Relaxed surfaces of Mo4O7 (P-1)

Miller indices refer to the conventional cell with roughly a = 5.7 Å, b = 7.4 Å, c = 7.0 Å, alpha = 65.6°, beta = 109.6°, gamma = 112.5°. A slab's termination, or an adsorbate's site, needn't be the most stable one. Unless it was free, the lattice is the bulk crystal's, which may come from another functional.

A (010) slab (16 Mo and 28 O atoms), relaxed in RPBE:
44
Lattice="5.8292 0 0 -2.4991 6.6156 0 0 0 26.4398" pbc="T T F"
O 1.84 1.74 7.178
O 0.206 4.506 7.48
Mo -0.17 6.41 7.681
O 3.067 3.921 8.097
Mo 3.564 1.841 8.21
O 1.664 6.504 8.359
Mo 1.225 3.304 8.684
O -0.498 2.208 9.081
O -1.447 6.426 9.074
Mo 2.637 5.252 9.596
O 2.573 1.927 9.87
O 0.763 4.634 10.208
Mo 0.691 1.308 10.476
O 3.844 4.333 10.883
O 4.837 0.16 11.032
Mo 2.116 3.368 11.289
O 1.828 0.118 11.698
O 0.221 2.645 11.975
Mo -0.333 4.747 11.991
O 3.337 2.295 12.574
Mo 3.598 0.202 12.658
O 1.64 4.78 12.749
O -1.507 4.888 13.69
Mo -0.966 2.852 13.781
O 5.124 0.758 13.865
Mo 0.466 4.922 14.449
O 2.411 0.408 14.465
O 0.804 2.935 14.742
Mo -1.983 6.301 15.151
O 3.624 2.893 15.408
O 2.118 5.336 15.557
Mo 1.941 1.745 15.963
O -0.63 5.034 16.232
O 0.059 1.126 16.57
Mo 3.325 4.417 16.844
O 3.13 0.845 17.359
O 1.58 3.243 17.365
Mo -1.092 6.364 17.756
O 4.298 3.165 18.08
Mo 4.897 1.212 18.229
O 2.895 5.747 18.342
Mo 0.303 3.258 18.759
O -0.073 5.163 18.96
O 0.792 1.313 19.262

A (010) slab with H added as an adsorbate (1 H, 16 Mo and 28 O atoms), relaxed in RPBE with the first 31 atoms held:
45
Lattice="5.8292 0 0 -2.4991 6.6156 0 0 0 26.4398" pbc="T T F"
O 1.84 1.74 5.928
O 0.206 4.506 6.23
Mo -0.17 6.41 6.431
O 3.067 3.921 6.847
Mo 3.564 1.841 6.96
O 1.664 6.504 7.109
Mo 1.225 3.304 7.434
O -0.498 2.208 7.831
O -1.447 6.426 7.824
Mo 2.637 5.252 8.346
O 2.573 1.927 8.62
O 0.763 4.634 8.958
Mo 0.691 1.308 9.226
O 3.844 4.333 9.633
O 4.837 0.16 9.782
Mo 2.116 3.368 10.039
O 1.828 0.118 10.448
O 0.221 2.645 10.725
Mo -0.333 4.747 10.741
O 3.337 2.295 11.324
Mo 3.598 0.202 11.408
O 1.64 4.78 11.499
O -1.507 4.888 12.44
Mo -0.966 2.852 12.531
O 5.124 0.758 12.615
O 2.411 0.408 13.215
Mo 0.466 4.922 13.199
O 0.804 2.935 13.492
Mo -1.983 6.301 13.901
O 3.624 2.893 14.158
O 2.118 5.336 14.307
Mo 1.924 1.764 14.741
O -0.624 5.009 14.94
O 0.055 1.096 15.353
Mo 3.342 4.362 15.569
O 3.155 0.833 16.147
O 1.632 3.213 16.228
Mo -1.115 6.411 16.401
O 4.417 3.122 16.738
Mo 4.852 1.107 17.124
O 2.875 5.764 17.058
H 0.982 1.142 17.573
Mo 0.282 3.358 17.625
O -0.095 5.137 17.715
O -0.684 1.976 18.761
